Relaxed structures from a DFT study of Na on Zr's site in HfZrO4 (P21)

They can include metastable forms and reference structures, such as a clean host or a free molecule. Learned potentials proposed many of the starting structures, and made any amorphous part.

A periodic cell (Hf16NaO64Zr15, charge -3), relaxed in r2SCAN:
96
Lattice="-0.0046 0 10.5321 10.0993 0 5.2652 -0.0023 10.1551 5.266" pbc="T T T"
O 2.165 0.421 1.903
Na 1.208 2.496 2.482
Zr 3.849 0 2.81
O 3.002 3.311 3.408
O 0.196 6.388 3.847
O 5.242 1.282 3.879
O 0.123 1.233 3.981
O 0.059 3.91 4.166
O 7.871 0.738 4.55
O 2.864 0.726 4.583
O 2.851 5.821 4.577
Hf 3.867 2.562 5.059
Hf 6.215 0.012 5.446
Hf 1.137 0.056 5.415
Hf 1.16 5.076 5.418
O 2.148 8.241 5.903
O 7.218 3.242 5.959
O 2.178 3.265 5.963
O 9.817 1.2 6.433
O 4.839 1.267 6.482
O 4.853 6.348 6.457
O 4.86 3.82 6.662
O 2.132 0.701 7.192
O 7.191 0.693 7.197
O 2.14 5.756 7.204
O 7.211 5.773 7.198
Zr 6.221 2.538 7.727
Zr 1.184 2.564 7.75
Zr 1.193 7.627 7.719
Zr 6.236 7.616 7.731
Zr 8.966 5.049 8.05
Zr 3.85 0.028 8.068
Zr 8.963 0.057 8.068
Zr 3.856 5.089 8.067
O 2.933 3.224 8.568
O 7.912 3.235 8.603
O 2.922 8.268 8.589
O 7.938 8.335 8.594
O 5.223 1.268 9.132
O 5.231 6.347 9.108
O 0.163 6.361 9.116
O 0.181 1.296 9.154
O 0.242 3.821 9.306
O 5.245 3.821 9.344
O 0.212 8.879 9.314
O 5.25 8.88 9.344
O 7.842 0.745 9.823
O 2.828 0.764 9.834
O 2.84 5.84 9.812
O 7.882 5.858 9.824
Hf 8.943 2.541 10.353
Hf 3.86 2.564 10.387
Hf 3.863 7.611 10.365
Hf 8.924 7.622 10.351
Hf 1.151 0.008 10.743
Hf 6.199 0.008 10.7
Hf 1.173 5.061 10.746
Hf 6.238 5.082 10.698
O 7.271 3.295 11.249
O 2.301 3.427 11.173
O 2.19 8.38 11.209
O 7.241 8.356 11.221
O 4.837 1.28 11.743
O 9.892 6.338 11.715
O 4.885 6.359 11.693
O 9.872 1.304 11.793
O 4.924 3.819 11.949
O 4.856 8.889 11.947
O 9.895 8.854 11.934
O 9.93 3.817 11.971
O 7.187 0.697 12.451
O 7.221 5.792 12.463
O 2.17 5.867 12.451
Zr 6.249 2.555 13.023
Zr 6.227 7.622 12.998
Zr 1.164 7.675 12.977
Zr 3.814 5.021 13.335
Zr 8.931 5.081 13.33
Zr 8.908 0.047 13.355
O 7.975 3.239 13.883
O 2.885 8.346 13.867
O 7.935 8.328 13.87
O 5.218 6.348 14.382
O 5.336 3.814 14.603
O 0.173 8.915 14.584
O 5.235 8.893 14.594
O 7.899 5.822 15.105
Hf 3.864 7.603 15.611
Hf 8.927 7.63 15.611
Hf 8.969 2.566 15.677
Hf 6.229 5.075 15.974
O 7.233 8.344 16.484
O 9.912 6.416 17.009
O 9.789 3.904 17.075
O 4.849 8.876 17.196
O 9.892 8.937 17.174

A periodic cell (Hf16NaO64Zr15, charge -1), relaxed in r2SCAN:
96
Lattice="-0.0046 0 10.5321 10.0993 0 5.2652 -0.0023 10.1551 5.266" pbc="T T T"
O 2.135 0.349 1.93
Na 0.969 2.419 2.514
O 5.252 1.284 3.909
O 0.211 6.399 3.85
O 0.097 1.208 4.007
O 0.08 3.914 4.179
O 7.886 0.738 4.549
O 2.844 0.805 4.545
O 2.863 5.763 4.494
Hf 3.939 2.447 5.231
Hf 1.134 0.064 5.418
Hf 1.174 5.104 5.418
O 7.173 3.216 5.926
O 2.225 3.278 5.877
O 2.143 8.201 5.891
O 9.81 1.198 6.422
O 4.868 1.236 6.516
O 4.847 6.307 6.458
O 4.86 3.772 6.729
O 7.195 0.672 7.204
O 2.185 0.756 7.175
O 2.159 5.75 7.203
O 7.196 5.744 7.178
Zr 1.194 7.638 7.714
Zr 6.24 7.59 7.741
Zr 6.28 2.523 7.758
Zr 1.185 2.566 7.761
Zr 8.962 0.042 8.074
Zr 3.857 5.09 8.1
Zr 8.971 5.06 8.066
Zr 3.845 10.136 8.078
O 7.962 3.229 8.587
O 2.924 8.247 8.608
O 7.933 8.337 8.601
O 2.878 3.261 8.725
O 0.178 1.313 9.139
O 5.216 1.266 9.149
O 5.23 6.338 9.135
O 0.176 6.355 9.146
O 0.255 3.812 9.348
O 5.297 3.8 9.335
O 0.219 8.871 9.317
O 5.236 8.877 9.354
O 7.825 0.758 9.827
O 7.907 5.856 9.808
O 2.828 0.787 9.857
O 2.841 5.805 9.85
Hf 3.98 2.527 10.36
Hf 8.958 2.542 10.373
Hf 3.849 7.617 10.374
Hf 8.944 7.625 10.353
Hf 1.15 0 10.745
Hf 1.094 5.149 10.744
Hf 6.276 5.089 10.695
Hf 6.25 10.134 10.704
O 7.248 8.341 11.222
O 2.204 8.436 11.219
O 7.301 3.302 11.254
O 2.419 3.419 11.501
O 9.893 6.343 11.734
O 4.885 6.368 11.72
O 4.843 1.266 11.761
O 9.893 1.312 11.805
O 4.989 3.848 11.909
O 9.89 8.853 11.927
O 9.961 3.822 11.998
O 4.866 8.888 11.959
O 2.168 5.94 12.39
O 7.19 0.723 12.461
O 7.23 5.81 12.456
Zr 6.238 2.547 13.02
O 2.788 3.39 12.971
Zr 6.253 7.649 13.009
Zr 1.16 7.7 12.983
Zr 3.881 5.18 13.212
Zr 8.923 5.093 13.337
Zr 8.907 0.045 13.353
Zr 3.843 10.145 13.365
O 7.906 3.292 13.917
O 2.893 8.334 13.879
O 7.944 8.34 13.885
O 5.271 6.347 14.392
O 5.006 3.797 14.59
O 0.178 8.927 14.58
O 5.232 8.884 14.615
O 7.891 5.822 15.115
Hf 3.87 7.571 15.626
Hf 8.914 7.647 15.616
Hf 8.961 2.562 15.676
Hf 6.209 5.044 15.966
Hf 6.216 10.137 15.987
O 7.238 8.354 16.506
O 9.898 6.437 17.016
O 9.802 3.92 17.069
O 4.846 8.847 17.211
O 9.893 8.95 17.172

A periodic cell (Hf16NaO64Zr15, charge +1, atomic moments summing to 1.7 μB), relaxed in r2SCAN:
96
Lattice="-0.0046 0 10.5321 10.0993 0 5.2652 -0.0023 10.1551 5.266" pbc="T T T"
O 2.064 0.068 1.953
Na 0.923 2.494 2.59
O 5.268 1.272 3.934
O 0.206 6.403 3.864
O 0.086 1.208 4.019
O 0.101 3.91 4.174
O 2.81 0.856 4.44
O 2.855 5.821 4.514
O 7.912 0.735 4.558
Hf 3.929 2.442 5.258
Hf 1.13 0.068 5.42
Hf 1.164 5.118 5.438
O 7.171 3.214 5.927
O 2.224 3.306 5.879
O 2.201 8.379 5.942
O 9.871 1.241 6.437
O 4.873 1.221 6.521
O 4.867 6.3 6.458
O 4.864 3.768 6.731
O 2.207 0.783 7.137
O 7.216 0.687 7.204
O 7.205 5.733 7.178
O 2.174 5.819 7.194
Zr 1.177 2.578 7.745
Zr 1.183 7.689 7.743
Zr 6.288 2.529 7.757
Zr 6.271 7.558 7.752
Zr 8.97 0.05 8.074
Zr 3.848 5.097 8.098
Zr 8.984 5.062 8.066
Zr 3.946 10.085 8.129
O 7.974 3.237 8.586
O 2.957 8.217 8.632
O 7.942 8.338 8.601
O 2.882 3.261 8.705
O 5.206 1.248 9.144
O 0.164 1.32 9.121
O 5.232 6.328 9.148
O 0.182 6.374 9.146
O 0.254 3.824 9.336
O 5.304 3.788 9.341
O 0.228 8.878 9.317
O 5.243 8.882 9.359
O 7.818 0.773 9.83
O 7.895 5.85 9.811
O 2.799 0.785 9.852
O 2.848 5.777 9.877
Hf 4.003 2.467 10.287
Hf 8.944 2.551 10.373
Hf 3.854 7.595 10.389
Hf 8.937 7.626 10.356
Hf 1.07 0.033 10.66
Hf 6.274 5.093 10.696
Hf 1.066 5.187 10.708
Hf 6.277 10.139 10.723
O 7.238 8.334 11.221
O 2.219 8.427 11.239
O 7.248 3.299 11.262
O 2.309 3.301 11.427
O 9.907 6.368 11.746
O 4.803 1.237 11.78
O 9.888 1.319 11.802
O 4.877 6.353 11.755
O 4.896 3.81 11.935
O 9.866 8.869 11.893
O 9.944 3.834 11.992
O 4.875 8.874 11.967
O 2.15 5.865 12.421
O 7.172 0.734 12.473
O 7.221 5.808 12.456
O 2.867 3.281 12.717
Zr 6.234 2.539 13.038
Zr 1.16 7.686 12.985
Zr 6.282 7.659 13.007
Zr 8.896 0.044 13.329
Zr 8.918 5.108 13.339
Zr 3.892 5.258 13.273
Zr 3.834 10.118 13.344
O 7.882 3.313 13.927
O 2.896 8.314 13.9
O 7.959 8.355 13.884
O 5.276 6.366 14.41
O 4.928 3.795 14.576
O 0.182 8.928 14.563
O 5.246 8.886 14.621
O 7.895 5.834 15.118
Hf 3.941 7.595 15.644
Hf 8.911 7.66 15.62
Hf 8.961 2.579 15.672
Hf 6.226 5.033 15.98
Hf 6.233 10.131 15.997
O 7.25 8.365 16.517
O 9.897 6.451 17.018
O 9.819 3.93 17.061
O 4.876 8.825 17.225
O 9.911 8.957 17.17

A periodic cell (Hf16NaO64Zr15, charge -2, atomic moments summing to 0.9 μB), relaxed in r2SCAN:
96
Lattice="-0.0046 0 10.5321 10.0993 0 5.2652 -0.0023 10.1551 5.266" pbc="T T T"
O 2.148 0.416 1.919
Na 1.144 2.496 2.468
O 2.922 3.338 3.406
O 0.199 6.388 3.849
O 5.235 1.293 3.871
O 0.118 1.23 3.987
O 0.067 3.906 4.166
O 7.87 0.735 4.546
O 2.867 0.739 4.576
O 2.859 5.8 4.56
Hf 3.915 2.539 5.084
Hf 6.225 0.003 5.443
Hf 1.141 0.059 5.41
Hf 1.151 5.094 5.417
O 2.214 3.274 5.927
O 2.151 8.233 5.904
O 7.207 3.235 5.955
O 9.816 1.204 6.433
O 4.842 1.263 6.476
O 4.854 6.339 6.46
O 4.859 3.807 6.675
O 2.135 0.711 7.191
O 7.188 0.689 7.199
O 2.143 5.755 7.198
O 7.212 5.769 7.199
Zr 6.232 2.531 7.733
Zr 1.191 7.631 7.722
Zr 6.24 7.613 7.735
Zr 1.159 2.555 7.752
Zr 3.844 0.015 8.064
Zr 8.969 0.061 8.067
Zr 8.97 5.047 8.051
Zr 3.855 5.097 8.072
Zr 3.839 10.148 8.07
O 2.904 3.233 8.585
O 7.921 3.237 8.598
O 2.925 8.263 8.589
O 7.942 8.334 8.594
O 5.21 1.268 9.127
O 5.231 6.346 9.116
O 0.169 6.354 9.123
O 0.175 1.299 9.15
O 0.246 3.819 9.31
O 5.245 3.815 9.349
O 0.218 8.878 9.312
O 5.248 8.885 9.34
O 7.84 0.748 9.821
O 2.829 0.757 9.835
O 2.842 5.837 9.818
O 7.882 5.855 9.828
Hf 8.945 2.54 10.346
Hf 8.927 7.624 10.348
Hf 3.892 2.538 10.373
Hf 3.863 7.613 10.363
Hf 1.149 0.014 10.746
Hf 1.158 5.078 10.736
Hf 6.243 5.081 10.703
O 7.262 3.293 11.247
O 2.293 3.396 11.178
O 2.195 8.383 11.214
O 7.243 8.352 11.222
O 4.839 1.272 11.742
O 9.89 6.342 11.72
O 4.878 6.354 11.707
O 9.873 1.31 11.794
O 4.862 8.887 11.947
O 9.898 8.856 11.93
O 4.892 3.807 11.969
O 9.944 3.821 11.971
O 2.175 5.855 12.444
O 7.186 0.7 12.454
O 7.213 5.791 12.468
Zr 6.258 2.555 13.019
Zr 6.244 7.639 13
Zr 1.162 7.679 12.978
Zr 8.906 0.042 13.35
Zr 3.855 5.103 13.316
Zr 8.929 5.086 13.332
O 7.973 3.246 13.883
O 2.895 8.331 13.864
O 7.945 8.33 13.872
O 5.225 6.361 14.384
O 5.296 3.824 14.596
O 0.179 8.918 14.582
O 5.238 8.894 14.595
O 7.899 5.821 15.107
Hf 3.876 7.607 15.62
Hf 8.928 7.636 15.612
Hf 8.967 2.566 15.679
Hf 6.237 5.069 15.982
Hf 6.207 10.153 15.969
O 7.236 8.344 16.49
O 9.92 6.42 17.006
O 9.787 3.91 17.067
O 4.849 8.868 17.194
O 9.895 8.939 17.172

A periodic cell (Hf16NaO64Zr15, atomic moments summing to 0.9 μB), relaxed in r2SCAN:
96
Lattice="-0.0046 0 10.5321 10.0993 0 5.2652 -0.0023 10.1551 5.266" pbc="T T T"
O 2.115 0.326 1.932
Na 0.942 2.425 2.548
O 5.253 1.28 3.912
O 0.209 6.395 3.853
O 0.089 1.192 4.017
O 0.092 3.903 4.173
O 2.834 0.82 4.519
O 2.856 5.788 4.496
O 7.895 0.74 4.555
Hf 3.935 2.449 5.237
Hf 1.133 0.057 5.421
Hf 1.171 5.098 5.421
O 7.171 3.216 5.926
O 2.226 3.285 5.882
O 2.176 8.271 5.913
O 9.814 1.202 6.424
O 4.869 1.234 6.516
O 4.854 6.306 6.457
O 4.861 3.769 6.727
O 7.196 0.672 7.209
O 2.192 0.763 7.165
O 7.201 5.741 7.178
O 2.166 5.775 7.196
Zr 1.184 7.641 7.733
Zr 6.251 7.585 7.746
Zr 6.286 2.525 7.759
Zr 1.182 2.568 7.756
Zr 8.956 0.035 8.082
Zr 3.859 5.091 8.095
Zr 8.975 5.054 8.068
Zr 3.87 10.131 8.088
O 7.968 3.229 8.586
O 2.921 8.261 8.612
O 7.939 8.336 8.601
O 2.875 3.268 8.724
O 0.177 1.312 9.137
O 5.228 6.337 9.136
O 0.176 6.352 9.146
O 5.213 1.264 9.153
O 0.253 3.815 9.34
O 5.299 3.799 9.333
O 0.219 8.864 9.322
O 5.237 8.882 9.35
O 7.822 0.758 9.831
O 7.905 5.851 9.807
O 2.823 0.785 9.851
O 2.84 5.808 9.853
Hf 3.989 2.514 10.335
Hf 8.957 2.54 10.372
Hf 3.854 7.617 10.372
Hf 8.94 7.622 10.352
Hf 1.127 0.017 10.719
Hf 6.274 5.086 10.695
Hf 1.086 5.159 10.728
Hf 6.255 10.134 10.711
O 7.25 8.344 11.223
O 2.211 8.427 11.23
O 7.287 3.297 11.255
O 2.385 3.379 11.489
O 4.883 6.369 11.728
O 9.904 6.35 11.733
O 4.832 1.263 11.769
O 9.893 1.31 11.807
O 4.963 3.844 11.915
O 9.898 8.856 11.922
O 9.956 3.821 11.993
O 4.868 8.884 11.958
O 2.168 5.913 12.4
O 7.186 0.725 12.469
O 7.228 5.812 12.452
O 2.775 3.38 12.905
Zr 6.236 2.55 13.019
Zr 1.16 7.69 12.987
Zr 6.264 7.655 13.005
Zr 3.896 5.206 13.225
Zr 8.907 0.043 13.345
Zr 8.92 5.094 13.332
Zr 3.843 10.141 13.358
O 7.899 3.298 13.918
O 2.894 8.327 13.889
O 7.952 8.338 13.886
O 5.277 6.354 14.396
O 4.979 3.799 14.581
O 0.185 8.924 14.581
O 5.239 8.888 14.614
O 7.894 5.817 15.115
Hf 3.905 7.58 15.628
Hf 8.909 7.642 15.621
Hf 8.956 2.569 15.669
Hf 6.216 5.04 15.974
Hf 6.221 10.135 15.994
O 7.238 8.354 16.51
O 9.9 6.432 17.016
O 9.815 3.913 17.062
O 4.851 8.845 17.214
O 9.898 8.944 17.176

A periodic cell (Hf16NaO64Zr15, atomic moments summing to 0.9 μB), relaxed in r2SCAN:
96
Lattice="-0.0046 0 10.5321 10.0993 0 5.2652 -0.0023 10.1551 5.266" pbc="T T T"
O 2.071 0.129 1.948
Na 0.917 2.492 2.546
O 5.267 1.271 3.919
O 0.212 6.405 3.855
O 0.101 1.197 4.003
O 0.081 3.914 4.176
O 2.829 0.818 4.468
O 2.854 5.816 4.507
O 7.9 0.73 4.554
Hf 3.934 2.448 5.23
Hf 1.133 0.062 5.419
Hf 1.173 5.107 5.42
O 7.162 3.208 5.926
O 2.224 3.289 5.871
O 2.203 8.366 5.943
O 9.85 1.222 6.427
O 4.862 1.232 6.515
O 4.863 6.305 6.451
O 4.853 3.771 6.723
O 7.206 0.679 7.21
O 2.195 0.77 7.155
O 7.2 5.736 7.175
O 2.172 5.803 7.188
Zr 6.262 7.565 7.743
Zr 6.269 2.528 7.762
Zr 1.186 2.574 7.752
Zr 1.175 7.657 7.756
Zr 8.965 0.036 8.075
Zr 3.853 5.098 8.095
Zr 8.973 5.062 8.068
Zr 3.94 10.098 8.12
O 7.963 3.226 8.58
O 2.946 8.229 8.614
O 7.937 8.335 8.597
O 2.877 3.272 8.718
O 0.159 1.316 9.119
O 5.231 6.337 9.137
O 0.182 6.353 9.15
O 5.203 1.261 9.161
O 0.255 3.81 9.34
O 5.294 3.799 9.333
O 0.221 8.864 9.322
O 5.241 8.882 9.355
O 7.83 0.75 9.827
O 7.905 5.855 9.806
O 2.795 0.801 9.874
O 2.842 5.796 9.854
Hf 3.974 2.533 10.359
Hf 8.957 2.542 10.366
Hf 3.85 7.601 10.386
Hf 8.935 7.617 10.354
Hf 1.069 0.036 10.659
Hf 1.095 5.138 10.746
Hf 6.274 5.082 10.697
Hf 6.266 10.139 10.725
O 7.24 8.338 11.219
O 2.214 8.438 11.227
O 7.298 3.291 11.252
O 2.406 3.388 11.511
O 4.878 6.356 11.731
O 9.915 6.359 11.738
O 4.807 1.253 11.788
O 9.891 1.313 11.799
O 4.992 3.847 11.906
O 9.886 8.856 11.905
O 9.963 3.827 11.995
O 4.868 8.883 11.971
O 7.238 5.811 12.45
O 2.162 5.934 12.397
O 7.172 0.727 12.462
Zr 6.235 2.559 13.016
O 2.792 3.358 12.955
Zr 6.263 7.64 13.002
Zr 1.164 7.694 12.979
Zr 3.869 5.167 13.214
Zr 8.889 0.045 13.329
Zr 8.925 5.095 13.335
Zr 3.837 10.147 13.366
O 7.898 3.303 13.919
O 2.882 8.346 13.912
O 7.954 8.335 13.878
O 5.268 6.344 14.394
O 4.989 3.789 14.589
O 0.172 8.928 14.57
O 5.248 8.882 14.612
O 7.892 5.821 15.114
Hf 3.941 7.574 15.611
Hf 8.909 7.639 15.62
Hf 8.95 2.577 15.669
Hf 6.216 5.03 15.967
Hf 6.22 10.144 15.988
O 7.241 8.358 16.506
O 9.903 6.435 17.017
O 9.785 3.923 17.059
O 4.866 8.835 17.213
O 9.899 8.95 17.168

A periodic cell (Hf32NaO128Zr31, charge -3), relaxed in r2SCAN:
192
Lattice="10.1016 -10.1551 -0.0009 -10.1016 -10.1551 0.0009 -10.097 0 -10.5312" pbc="T T T"
Hf -8.92 -10.131 -10.357
Hf -8.911 -5.065 -10.351
Hf -8.913 -15.258 -10.323
Hf -13.95 -15.243 -10.347
Hf -19.039 -10.141 -10.313
Hf -13.983 -10.143 -10.348
Hf -3.859 -10.148 -10.349
Hf -13.972 -5.065 -10.35
O -7.793 -16.884 -9.898
O -2.888 -6.92 -9.853
O -7.936 -1.916 -9.885
O -2.85 -11.959 -9.84
O -12.94 -11.95 -9.829
O -7.881 -11.907 -9.834
O -12.923 -6.863 -9.815
O -7.892 -6.879 -9.83
O -5.215 -13.943 -9.361
O -0.271 -8.95 -9.371
O -10.404 -16.408 -9.268
O -10.271 -13.898 -9.317
O -15.348 -8.871 -9.316
O -10.291 -8.86 -9.316
O -5.254 -8.884 -9.332
O -10.289 -3.812 -9.328
O -5.231 -3.811 -9.331
O -5.17 -16.481 -9.111
O -0.192 -11.45 -9.123
O -15.326 -11.431 -9.129
O -10.275 -11.383 -9.128
O -5.225 -11.417 -9.112
O -10.263 -6.335 -9.116
O -5.232 -6.344 -9.12
O -7.934 -19.888 -8.619
O -12.979 -14.538 -8.602
O -2.874 -14.516 -8.599
O -7.917 -14.445 -8.617
O -2.904 -9.465 -8.594
O -12.989 -9.444 -8.603
O -7.942 -9.434 -8.601
O -7.941 -4.398 -8.59
Zr -13.95 -12.695 -8.058
Zr -8.916 -12.659 -8.067
Zr -3.86 -12.684 -8.056
Zr -8.906 -7.594 -8.055
Zr -3.851 -7.622 -8.064
Zr -8.898 -2.514 -8.074
Na -8.887 -17.804 -8.049
Zr -13.963 -7.595 -8.04
Zr -11.219 -15.269 -7.745
Zr -6.279 -15.279 -7.713
Zr -16.354 -10.154 -7.72
Zr -11.28 -10.125 -7.723
Zr -6.23 -10.139 -7.73
Zr -1.119 -10.086 -7.726
Zr -11.271 -5.061 -7.733
Zr -6.219 -5.066 -7.726
O -12.252 -11.961 -7.19
O -7.209 -11.953 -7.175
O -2.148 -11.982 -7.188
O -12.219 -6.916 -7.192
O -7.193 -6.91 -7.188
O -2.169 -6.919 -7.195
O -7.163 -1.899 -7.197
O -7.086 -16.986 -7.107
O -4.873 -13.955 -6.665
O -9.906 -13.923 -6.674
O -9.909 -8.868 -6.662
O -4.887 -8.875 -6.665
O -9.906 -3.802 -6.673
O -4.862 -3.807 -6.67
O -14.949 -8.873 -6.649
O -14.936 -11.427 -6.451
O -9.909 -11.395 -6.458
O -4.852 -11.411 -6.457
O 0.224 -11.432 -6.476
O 0.134 -8.922 -6.539
O -9.887 -6.332 -6.464
O -4.848 -6.338 -6.457
O -4.746 -16.493 -6.446
O 0.072 -6.246 -6.352
O -2.185 -14.486 -5.963
O -12.295 -9.399 -5.957
O -7.254 -9.401 -5.957
O -2.248 -9.4 -5.974
O -7.232 -4.354 -5.951
O -2.216 -4.292 -5.971
O -7.262 -14.451 -5.943
O 2.878 -9.434 -5.94
Hf -6.229 -17.749 -5.466
Hf -1.166 -12.673 -5.451
Hf -11.273 -12.69 -5.442
Hf -6.223 -12.687 -5.437
Hf -11.261 -7.6 -5.428
Hf -6.217 -7.602 -5.429
Hf -1.144 -7.615 -5.44
Hf -6.218 -2.534 -5.431
Hf -8.935 -15.234 -5.095
Hf -3.867 -15.212 -5.091
Hf -13.984 -10.135 -5.093
Hf -8.923 -10.144 -5.085
Hf -3.877 -10.146 -5.093
Hf 1.15 -10.106 -5.113
Hf -8.922 -5.061 -5.097
Hf -3.854 -5.07 -5.098
O -2.848 -11.951 -4.566
O 2.202 -11.959 -4.575
O -7.897 -11.94 -4.559
O -7.9 -6.868 -4.576
O -2.841 -6.861 -4.551
O -2.839 -1.784 -4.559
O -2.819 -17.013 -4.547
O 2.201 -6.869 -4.539
O -5.239 -13.943 -4.061
O -0.188 -13.943 -4.075
O -10.287 -8.869 -4.062
O -5.246 -8.869 -4.06
O -5.231 -3.797 -4.066
O -0.193 -3.795 -4.063
O -0.215 -8.86 -4
O 4.873 -8.874 -4.044
O -5.214 -16.485 -3.857
O -0.172 -16.484 -3.874
O -10.278 -11.41 -3.854
O -0.183 -11.401 -3.87
O 4.876 -11.412 -3.857
O -5.224 -6.333 -3.862
O -5.231 -11.411 -3.849
O -0.162 -6.335 -3.797
O 2.162 -14.515 -3.35
O -2.879 -19.59 -3.348
O -7.938 -14.509 -3.318
O -2.88 -14.506 -3.335
O -7.94 -9.45 -3.336
O -2.897 -9.447 -3.331
O 2.153 -9.438 -3.339
O -2.883 -4.362 -3.334
Zr -3.848 -17.753 -2.788
Zr -8.913 -12.671 -2.791
Zr -3.861 -12.672 -2.792
Zr 1.19 -12.669 -2.806
Zr -8.907 -7.593 -2.79
Zr -3.866 -7.595 -2.794
Zr 1.192 -7.598 -2.779
Zr -3.858 -2.518 -2.796
Zr -6.226 -15.217 -2.471
Zr -1.168 -15.217 -2.463
Zr -1.18 -10.129 -2.456
Zr 3.871 -10.125 -2.473
Zr -6.233 -5.059 -2.46
Zr -1.175 -5.06 -2.456
Zr -11.279 -10.13 -2.446
Zr -6.232 -10.129 -2.446
O -7.167 -6.921 -1.972
O -2.143 -17.042 -1.91
O -7.194 -11.983 -1.926
O -2.154 -11.973 -1.922
O 2.896 -11.961 -1.933
O -2.156 -6.905 -1.909
O 2.907 -6.899 -1.914
O -2.149 -1.834 -1.921
O -4.861 -13.954 -1.404
O 0.168 -13.939 -1.416
O -9.922 -8.862 -1.405
O -4.85 -8.884 -1.399
O 0.187 -8.873 -1.375
O 5.232 -8.868 -1.399
O -4.857 -3.795 -1.414
O 0.194 -3.798 -1.396
O 0.247 -16.486 -1.252
O -4.848 -16.487 -1.198
O -9.907 -11.412 -1.197
O -4.85 -11.413 -1.191
O 0.203 -11.404 -1.198
O 5.247 -11.408 -1.196
O -4.848 -6.327 -1.19
O 0.2 -6.334 -1.171
O -2.197 -14.48 -0.694
O 2.84 -14.439 -0.738
O -7.26 -9.391 -0.696
O -2.198 -9.407 -0.685
O 2.849 -9.392 -0.702
O 7.879 -9.421 -0.722
O 2.874 -4.36 -0.69
O -2.189 -4.333 -0.689
Hf -6.218 -12.702 -0.167
Hf -1.159 -12.686 -0.166
Hf 3.877 -12.689 -0.169
Hf -1.17 -7.603 -0.154
Hf 3.892 -7.603 -0.165
Hf -1.164 -2.526 -0.156
Hf -1.123 -17.746 -0.13
Hf -6.239 -7.591 -0.147
